Relaxed structures from a DFT study of interstitial B at the coincidence interface of Al3Sc(111) with Ru(0001)

They can include metastable forms and reference structures, such as a clean host or a free molecule. Learned potentials proposed many of the starting structures, and made any amorphous part.

A slab (Al54BRu52Sc18), relaxed in r2SCAN with the first 25 atoms held:
125
Lattice="8.6688 5.0049 0 -8.6688 5.0049 0 0 0 33.41" pbc="T T F"
Ru -1.451 5.388 12.631
Ru 0.715 7.212 12.631
Ru -1.948 8.176 12.631
Ru -0.724 2.643 12.686
Ru -3.372 3.462 12.69
Ru 3.98 3.913 12.686
Ru -5.941 4.21 12.686
Ru 1.166 4.573 12.726
Ru 6.014 5.797 12.69
Ru -3.962 6.317 12.726
Ru 3.343 6.512 12.69
Ru 0.112 9.886 12.726
Ru 1.995 1.92 12.762
Al 3.46 2.649 14.802
Al -2.259 2.723 14.794
Al 0.631 2.825 14.802
Al 4.817 5.203 14.794
Al -6.775 5.292 14.802
Al 3.427 7.845 14.794
Al -0.731 5.261 14.937
Al -2.418 7.616 14.937
Al 0.465 7.899 14.937
Sc -3.725 5.145 14.993
Sc 7.647 5.262 14.993
Sc 2.063 5.365 14.993
Ru -3.72 2.177 6.364
Ru 5.743 4.046 6.364
Ru 2.624 4.928 6.37
Ru -1.061 1.14 6.46
Ru 3.527 2.261 6.46
Ru 0.858 3.041 6.51
Ru -1.757 3.825 6.511
Ru -4.461 4.651 6.509
Ru -7.109 5.384 6.508
Ru 0.209 5.796 6.507
Ru -2.478 6.525 6.505
Ru 2.198 7.727 6.462
Ru -0.407 8.454 6.506
B 4.444 5.387 7.125
Ru -0.003 0.002 8.517
Ru 2.012 1.927 8.516
Ru -0.684 2.646 8.527
Ru -3.331 3.487 8.528
Ru 3.969 3.796 8.512
Ru -5.994 4.21 8.519
Ru 1.288 4.597 8.521
Ru -1.356 5.378 8.522
Ru 6.064 5.78 8.52
Ru -4.031 6.195 8.527
Ru 3.289 6.572 8.518
Ru 0.703 7.303 8.516
Ru -1.985 8.068 8.511
Ru -1.082 1.119 10.628
Ru 3.53 2.326 10.632
Ru 0.864 3.047 10.62
Ru -1.795 3.834 10.617
Ru 5.544 4.249 10.603
Ru -4.441 4.665 10.618
Ru 2.848 4.987 10.606
Ru -7.093 5.389 10.612
Ru 0.188 5.746 10.59
Ru -2.459 6.573 10.591
Ru 4.883 6.921 10.59
Ru 2.236 7.692 10.624
Ru -0.413 8.45 10.585
Al 0.55 1.099 17.282
Al -3.78 3.571 17.307
Sc -0.883 3.575 17.296
Al 1.998 3.587 17.281
Sc 4.859 3.592 17.295
Al -5.237 6.096 17.283
Al -2.321 6.086 17.318
Al 0.547 6.12 17.317
Al 3.452 6.115 17.308
Al 6.305 6.102 17.308
Al -0.917 8.585 17.317
Sc 2.002 8.621 17.295
Sc 1.99 1.93 19.649
Al -0.899 1.934 19.67
Al -5.238 4.43 19.671
Al -2.334 4.426 19.68
Al 0.547 4.432 19.668
Al 3.437 4.43 19.67
Al 6.314 4.426 19.681
Al -3.79 6.936 19.668
Sc -0.899 6.935 19.666
Al 1.99 6.948 19.68
Sc 4.88 6.935 19.657
Al 0.544 9.438 19.668
Al -2.346 2.768 22.036
Al 0.544 2.768 22.031
Al 3.432 2.768 22.031
Al -6.682 5.271 22.034
Sc -3.793 5.272 22.04
Al -0.902 5.27 22.038
Sc 1.988 5.271 22.04
Al 4.876 5.27 22.038
Sc 7.767 5.272 22.04
Al -2.347 7.773 22.036
Al 0.544 7.774 22.035
Al 3.433 7.774 22.035
Al 0.515 1.088 24.438
Al -3.794 3.636 24.435
Sc -0.904 3.606 24.373
Al 1.984 3.636 24.434
Sc 4.873 3.606 24.373
Al -5.216 6.095 24.438
Al -2.375 6.093 24.44
Al 0.565 6.094 24.439
Al 3.404 6.094 24.439
Al 6.343 6.094 24.439
Al -0.905 8.643 24.436
Sc 1.984 8.612 24.373
Sc 1.982 1.945 26.721
Sc -0.908 6.95 26.722
Sc 4.871 6.95 26.721
Al -0.907 1.916 26.889
Al -5.218 4.461 26.891
Al -2.376 4.461 26.886
Al 0.562 4.462 26.891
Al 3.402 4.462 26.886
Al 6.34 4.461 26.892
Al -3.796 6.92 26.89
Al 1.982 6.922 26.891
Al 0.512 9.467 26.886

A slab (Al54BRu52Sc18), relaxed in r2SCAN with the first 25 atoms held:
125
Lattice="8.6688 5.0049 0 -8.6688 5.0049 0 0 0 33.41" pbc="T T F"
Ru -1.451 5.388 12.631
Ru 0.715 7.212 12.631
Ru -1.948 8.176 12.631
Ru -0.724 2.643 12.686
Ru -3.372 3.462 12.69
Ru 3.98 3.913 12.686
Ru -5.941 4.21 12.686
Ru 1.166 4.573 12.726
Ru 6.014 5.797 12.69
Ru -3.962 6.317 12.726
Ru 3.343 6.512 12.69
Ru 0.112 9.886 12.726
Ru 1.995 1.92 12.762
Al 3.46 2.649 14.802
Al -2.259 2.723 14.794
Al 0.631 2.825 14.802
Al 4.817 5.203 14.794
Al -6.775 5.292 14.802
Al 3.427 7.845 14.794
Al -0.731 5.261 14.937
Al -2.418 7.616 14.937
Al 0.465 7.899 14.937
Sc -3.725 5.145 14.993
Sc 7.647 5.262 14.993
Sc 2.063 5.365 14.993
B 1.774 6.154 5.326
Ru 2.932 4.93 6.425
Ru 0.132 5.746 6.42
Ru 2.25 7.771 6.426
Ru -1.112 1.145 6.51
Ru 3.529 2.31 6.507
Ru 0.876 3.033 6.495
Ru -1.796 3.832 6.512
Ru 5.559 4.232 6.509
Ru -4.442 4.6 6.511
Ru -7.113 5.391 6.507
Ru -2.438 6.56 6.505
Ru 4.917 6.928 6.498
Ru -0.467 8.479 6.495
Ru 1.993 1.919 8.521
Ru -0.674 2.677 8.521
Ru -3.348 3.456 8.53
Ru 1.317 4.598 8.497
Ru -8.65 4.995 8.52
Ru -1.379 5.375 8.544
Ru 6 5.768 8.527
Ru -4.01 6.171 8.519
Ru 3.329 6.527 8.504
Ru 0.675 7.294 8.486
Ru -2 8.093 8.513
Ru 4.004 3.832 8.556
Ru -5.989 4.256 8.556
Ru -1.085 1.122 10.61
Ru 3.527 2.321 10.624
Ru 0.873 3.057 10.613
Ru -1.797 3.825 10.613
Ru 5.554 4.251 10.615
Ru -4.438 4.656 10.621
Ru 2.842 4.987 10.601
Ru -7.099 5.397 10.625
Ru 0.198 5.748 10.57
Ru -2.46 6.581 10.589
Ru 4.877 6.923 10.595
Ru 2.231 7.685 10.597
Ru -0.413 8.452 10.578
Al 0.554 1.095 17.284
Al -3.776 3.567 17.308
Sc -0.879 3.571 17.297
Al 2.002 3.584 17.283
Sc 4.863 3.588 17.298
Al -5.234 6.093 17.284
Al -2.317 6.082 17.319
Al 0.552 6.116 17.32
Al 3.456 6.111 17.309
Al 6.31 6.098 17.311
Al -0.913 8.582 17.32
Sc 2.006 8.617 17.296
Al -0.891 1.927 19.673
Sc 1.998 1.923 19.651
Al -5.231 4.424 19.673
Al -2.327 4.419 19.682
Al 0.554 4.425 19.67
Al 3.443 4.424 19.673
Al 6.32 4.419 19.683
Al -3.783 6.929 19.671
Sc -0.892 6.928 19.669
Al 1.997 6.942 19.683
Sc 4.887 6.928 19.66
Al 0.551 9.432 19.671
Al -2.336 2.759 22.039
Al 0.554 2.759 22.035
Al 3.442 2.759 22.035
Al -6.672 5.262 22.038
Sc -3.783 5.262 22.043
Al -0.892 5.261 22.042
Sc 1.998 5.262 22.044
Al 4.886 5.261 22.042
Sc 7.776 5.263 22.044
Al -2.337 7.764 22.04
Al 0.554 7.765 22.039
Al 3.443 7.765 22.039
Al 0.528 1.077 24.443
Al -3.782 3.625 24.44
Sc -0.892 3.594 24.378
Al 1.996 3.625 24.439
Sc 4.885 3.595 24.378
Al -5.203 6.084 24.442
Al -2.363 6.082 24.444
Al 0.577 6.084 24.444
Al 3.417 6.083 24.444
Al 6.355 6.083 24.444
Al -0.893 8.632 24.441
Sc 1.997 8.601 24.378
Sc 1.996 1.932 26.727
Sc -0.894 6.937 26.728
Sc 4.886 6.937 26.727
Al -0.893 1.903 26.894
Al -5.204 4.448 26.894
Al -2.363 4.448 26.891
Al 0.576 4.449 26.897
Al 3.415 4.449 26.891
Al 6.354 4.448 26.897
Al -3.783 6.907 26.894
Al 1.996 6.909 26.897
Al 0.526 9.454 26.89

A slab (Al54BRu52Sc18), relaxed in r2SCAN with the first 25 atoms held:
125
Lattice="8.6688 5.0049 0 -8.6688 5.0049 0 0 0 33.41" pbc="T T F"
Ru -1.451 5.388 12.631
Ru 0.715 7.212 12.631
Ru -1.948 8.176 12.631
Ru -0.724 2.643 12.686
Ru -3.372 3.462 12.69
Ru 3.98 3.913 12.686
Ru -5.941 4.21 12.686
Ru 1.166 4.573 12.726
Ru 6.014 5.797 12.69
Ru -3.962 6.317 12.726
Ru 3.343 6.512 12.69
Ru 0.112 9.886 12.726
Ru 1.995 1.92 12.762
Al 3.46 2.649 14.802
Al -2.259 2.723 14.794
Al 0.631 2.825 14.802
Al 4.817 5.203 14.794
Al -6.775 5.292 14.802
Al 3.427 7.845 14.794
Al -0.731 5.261 14.937
Al -2.418 7.616 14.937
Al 0.465 7.899 14.937
Sc -3.725 5.145 14.993
Sc 7.647 5.262 14.993
Sc 2.063 5.365 14.993
Ru -1.111 1.146 6.503
Ru 3.547 2.308 6.502
Ru 0.882 3.063 6.501
Ru -1.789 3.835 6.504
Ru 5.547 4.231 6.504
Ru -4.45 4.615 6.504
Ru 2.883 4.992 6.504
Ru -7.11 5.382 6.501
Ru 0.206 5.763 6.5
Ru -2.447 6.547 6.5
Ru 4.885 6.921 6.505
Ru 2.225 7.691 6.505
Ru -0.44 8.453 6.5
Ru 1.996 1.917 8.514
Ru -0.673 2.674 8.517
Ru -3.346 3.463 8.523
Ru 3.986 3.85 8.519
Ru -5.995 4.233 8.518
Ru 1.317 4.597 8.515
Ru -1.354 5.377 8.508
Ru 6.005 5.769 8.523
Ru -4.012 6.169 8.516
Ru 3.328 6.527 8.523
Ru 0.674 7.295 8.507
Ru -2.001 8.094 8.507
Ru 0.014 9.999 8.514
Ru -1.085 1.122 10.612
Ru 3.532 2.323 10.616
Ru 0.874 3.05 10.616
Ru -1.798 3.832 10.608
Ru 5.547 4.247 10.609
Ru -4.445 4.656 10.614
Ru 2.841 4.984 10.613
Ru -7.094 5.389 10.616
Ru 0.192 5.745 10.581
Ru -2.46 6.573 10.581
Ru 4.883 6.925 10.595
Ru 2.233 7.689 10.608
Ru -0.419 8.455 10.58
Al 0.551 1.098 17.282
Al -3.777 3.568 17.307
Sc -0.881 3.572 17.303
Al 1.997 3.586 17.284
Sc 4.859 3.588 17.29
Al -5.236 6.093 17.282
Al -2.318 6.082 17.318
Al 0.548 6.117 17.318
Al 3.453 6.112 17.306
Al 6.306 6.1 17.308
Al -0.916 8.583 17.318
Sc 2.003 8.619 17.29
Al -0.897 1.934 19.679
Sc 1.991 1.926 19.651
Al -5.233 4.427 19.663
Al -2.325 4.417 19.69
Al 0.542 4.423 19.678
Al 3.435 4.426 19.663
Al 6.317 4.424 19.673
Al -3.787 6.926 19.659
Sc -0.897 6.928 19.668
Al 1.992 6.939 19.672
Sc 4.882 6.931 19.658
Al 0.544 9.436 19.661
Al 0.53 2.772 22.05
Al 3.43 2.765 22.022
Al -6.684 5.27 22.023
Sc -3.799 5.271 22.036
Sc 1.999 5.271 22.037
Al 4.882 5.27 22.028
Sc 7.769 5.256 22.039
Al -2.343 7.761 22.026
Al 0.544 7.763 22.026
Al 3.441 7.771 22.025
Al -2.327 2.773 22.056
Al -0.899 5.245 22.056
Sc 4.878 3.6 24.325
Sc 1.988 8.607 24.325
Al 0.53 1.069 24.42
Al -3.809 3.626 24.419
Al 2.009 3.626 24.419
Al -5.232 6.101 24.449
Al -2.379 6.107 24.422
Al 0.577 6.107 24.422
Al 6.337 6.074 24.421
Sc -0.899 3.598 24.526
Al 3.43 6.1 24.451
Al -0.901 8.614 24.452
Sc 1.891 1.994 26.749
Al -0.902 1.551 26.837
Al -2.675 4.627 26.837
Al 0.874 4.631 26.843
Sc -0.903 6.833 26.752
Sc 4.971 6.999 26.75
Al 6.31 4.347 26.902
Al -5.318 4.473 26.897
Al 3.514 4.473 26.888
Al -3.864 6.994 26.899
Al 2.062 6.998 26.903
Al 0.554 9.354 26.893
B -0.899 3.601 27.189

A slab (Al54BRu52Sc18), relaxed in r2SCAN with the first 25 atoms held:
125
Lattice="8.6688 5.0049 0 -8.6688 5.0049 0 0 0 33.41" pbc="T T F"
Ru -1.451 5.388 12.631
Ru 0.715 7.212 12.631
Ru -1.948 8.176 12.631
Ru -0.724 2.643 12.686
Ru -3.372 3.462 12.69
Ru 3.98 3.913 12.686
Ru -5.941 4.21 12.686
Ru 1.166 4.573 12.726
Ru 6.014 5.797 12.69
Ru -3.962 6.317 12.726
Ru 3.343 6.512 12.69
Ru 0.112 9.886 12.726
Ru 1.995 1.92 12.762
Al 3.46 2.649 14.802
Al -2.259 2.723 14.794
Al 0.631 2.825 14.802
Al 4.817 5.203 14.794
Al -6.775 5.292 14.802
Al 3.427 7.845 14.794
Al -0.731 5.261 14.937
Al -2.418 7.616 14.937
Al 0.465 7.899 14.937
Sc -3.725 5.145 14.993
Sc 7.647 5.262 14.993
Sc 2.063 5.365 14.993
Ru -1.111 1.146 6.503
Ru 3.547 2.308 6.502
Ru 0.882 3.063 6.501
Ru -1.789 3.835 6.504
Ru 5.547 4.231 6.504
Ru -4.45 4.615 6.504
Ru 2.883 4.992 6.504
Ru -7.11 5.382 6.501
Ru 0.206 5.763 6.5
Ru -2.447 6.548 6.5
Ru 4.885 6.921 6.505
Ru 2.226 7.692 6.505
Ru -0.44 8.453 6.5
Ru 1.996 1.917 8.515
Ru -0.673 2.674 8.518
Ru -3.346 3.463 8.523
Ru 3.986 3.85 8.519
Ru -5.994 4.233 8.518
Ru 1.317 4.597 8.515
Ru -1.354 5.377 8.508
Ru 6.005 5.769 8.523
Ru -4.012 6.169 8.516
Ru 3.328 6.527 8.523
Ru 0.674 7.295 8.507
Ru -2.001 8.094 8.507
Ru 0.014 9.999 8.515
Ru -1.085 1.122 10.613
Ru 3.532 2.323 10.617
Ru 0.874 3.05 10.616
Ru -1.797 3.832 10.608
Ru 5.548 4.247 10.609
Ru -4.444 4.656 10.614
Ru 2.841 4.984 10.613
Ru -7.094 5.389 10.617
Ru 0.193 5.745 10.581
Ru -2.46 6.573 10.581
Ru 4.884 6.925 10.595
Ru 2.233 7.689 10.608
Ru -0.419 8.456 10.58
Al 0.548 1.097 17.283
Al -3.779 3.569 17.306
Sc -0.883 3.572 17.304
Al 1.995 3.587 17.284
Sc 4.857 3.591 17.291
Al -5.24 6.094 17.279
Al -2.319 6.082 17.316
Al 0.546 6.117 17.318
Al 3.451 6.114 17.307
Al 6.304 6.101 17.308
Al -0.919 8.583 17.318
Sc 2 8.619 17.29
Al -3.792 6.93 19.649
Al -0.899 1.933 19.683
Sc 1.985 1.928 19.651
Al -5.239 4.429 19.653
Al -2.325 4.417 19.686
Al 0.542 4.424 19.681
Al 3.434 4.431 19.664
Al 6.316 4.425 19.673
Sc -0.901 6.925 19.671
Al 1.988 6.94 19.672
Sc 4.882 6.935 19.661
Al 0.54 9.434 19.662
Al 3.423 2.771 22.015
Sc 7.766 5.25 22.042
Al -6.693 5.271 22.016
Sc -3.806 5.274 22.003
Sc 2.001 5.276 22.041
Al 4.885 5.275 22.034
Al -2.35 7.761 22.021
Al 0.541 7.756 22.031
Al 3.437 7.775 22.02
Al -2.325 2.774 22.071
Al 0.521 2.776 22.064
Al -0.899 5.241 22.073
Sc 4.87 3.591 24.322
Sc 1.991 8.617 24.323
Al 0.527 1.066 24.421
Al 2.01 3.63 24.421
Al -3.795 3.67 24.404
Al -5.251 6.112 24.367
Al -2.412 6.07 24.411
Al 0.603 6.091 24.436
Al 6.361 6.056 24.435
Al 3.46 6.118 24.464
Al -0.905 8.579 24.466
Sc -0.921 3.61 24.575
B -2.776 4.671 26.257
Sc 2 1.93 26.713
Sc -3.591 2.083 26.734
Sc -0.922 6.7 26.738
Al -5.122 4.504 26.771
Al -3.788 6.807 26.774
Al -0.83 1.521 26.885
Al 6.329 4.269 26.895
Al 3.57 4.493 26.864
Al 0.94 4.584 26.89
Al 2.137 7.019 26.892
Al 0.565 9.298 26.869
Al -1.412 3.9 27.705
